Relaxed structures from a DFT study of a free-standing 0.73 nm thick (111) film of CoAl (Pm-3m); 9 atomic layers, both faces Al-terminated

They can include metastable forms, forms that only their symmetry keeps from distorting, and reference structures, such as a clean host or a free molecule. Many lattices were held, and may come from another functional.

A film (5 Al and 4 Co atoms), relaxed in PBEsol:
9
Lattice="3.9926 0 0 1.9963 3.4577 0 0 0 21.5" pbc="T T F"
Al 1.996 1.153 7.519
Co 3.993 2.305 8.379
Al 0 0 9.045
Co 1.996 1.153 9.971
Al 3.993 2.305 10.75
Co 0 0 11.529
Al 1.996 1.153 12.455
Co 3.993 2.305 13.121
Al 0 0 13.981
